Relaxed point defects in YCd (Pm-3m)

Each is one defect in a periodic cell, named by the atoms that it adds and removes. Nearby atoms may have rearranged, and its site needn't be the most stable one. Unless it was free, the lattice is the bulk crystal's, which may come from another functional.

One Y vacancy (Cd27Y26), relaxed in r2SCAN:
53
Lattice="11.2122 0 0 0 11.2122 0 0 0 11.2122" pbc="T T T"
Y 3.695 0 0
Y 7.517 0 0
Y 0 3.695 0
Y 3.728 3.728 0
Y 7.484 3.728 0
Y 0 7.517 0
Y 3.728 7.484 0
Y 7.484 7.484 0
Cd 1.822 1.822 1.822
Cd 9.39 1.822 1.822
Cd 1.822 9.39 1.822
Cd 9.39 9.39 1.822
Cd 5.606 1.865 1.865
Cd 1.865 5.606 1.865
Cd 5.606 5.606 1.867
Cd 9.347 5.606 1.865
Cd 5.606 9.347 1.865
Y 0 0 3.695
Y 3.728 0 3.728
Y 7.484 0 3.728
Y 0 3.728 3.728
Y 3.731 3.731 3.731
Y 7.481 3.731 3.731
Y 0 7.484 3.728
Y 3.731 7.481 3.731
Y 7.481 7.481 3.731
Cd 1.865 1.865 5.606
Cd 5.606 1.867 5.606
Cd 9.347 1.865 5.606
Cd 1.867 5.606 5.606
Cd 5.606 5.606 5.606
Cd 9.346 5.606 5.606
Cd 1.865 9.347 5.606
Cd 5.606 9.346 5.606
Cd 9.347 9.347 5.606
Y 0 0 7.517
Y 3.728 0 7.484
Y 7.484 0 7.484
Y 0 3.728 7.484
Y 3.731 3.731 7.481
Y 7.481 3.731 7.481
Y 0 7.484 7.484
Y 3.731 7.481 7.481
Y 7.481 7.481 7.481
Cd 5.606 1.865 9.347
Cd 1.865 5.606 9.347
Cd 5.606 5.606 9.346
Cd 9.347 5.606 9.347
Cd 5.606 9.347 9.347
Cd 1.822 1.822 9.39
Cd 9.39 1.822 9.39
Cd 1.822 9.39 9.39
Cd 9.39 9.39 9.39

One Cd vacancy (Cd26Y27), relaxed in r2SCAN:
53
Lattice="11.2122 0 0 0 11.2122 0 0 0 11.2122" pbc="T T T"
Y 0.025 0.025 0.025
Y 3.712 0.025 0.025
Y 0.025 3.712 0.025
Y 3.712 3.712 0.025
Y 7.475 7.475 0.009
Cd 5.642 1.869 1.869
Cd 9.307 1.869 1.869
Cd 1.869 5.642 1.869
Cd 5.597 5.597 1.869
Cd 9.353 5.597 1.869
Cd 1.869 9.307 1.869
Cd 5.597 9.353 1.869
Cd 9.353 9.353 1.869
Y 0.025 0.025 3.712
Y 3.712 0.025 3.712
Y 0.025 3.712 3.712
Y 3.712 3.712 3.712
Y 7.475 3.747 3.747
Y 3.747 7.475 3.747
Y 7.475 7.475 3.729
Y 11.202 7.475 3.747
Y 7.475 11.202 3.747
Cd 1.869 1.869 5.642
Cd 5.597 1.869 5.597
Cd 9.353 1.869 5.597
Cd 1.869 5.597 5.597
Cd 5.602 5.602 5.602
Cd 9.348 5.602 5.602
Cd 5.602 9.348 5.602
Cd 9.348 9.348 5.602
Cd 1.869 9.353 5.597
Y 7.475 0.009 7.475
Y 3.747 3.747 7.475
Y 7.475 3.729 7.475
Y 11.202 3.747 7.475
Y 0.009 7.475 7.475
Y 3.729 7.475 7.475
Y 7.475 7.475 7.475
Y 3.747 11.202 7.475
Y 11.202 11.202 7.475
Cd 1.869 1.869 9.307
Cd 5.602 5.602 9.348
Cd 9.348 5.602 9.348
Cd 5.602 9.348 9.348
Cd 9.348 9.348 9.348
Cd 5.597 1.869 9.353
Cd 9.353 1.869 9.353
Cd 1.869 5.597 9.353
Cd 1.869 9.353 9.353
Y 7.475 3.747 11.202
Y 3.747 7.475 11.202
Y 11.202 7.475 11.202
Y 7.475 11.202 11.202
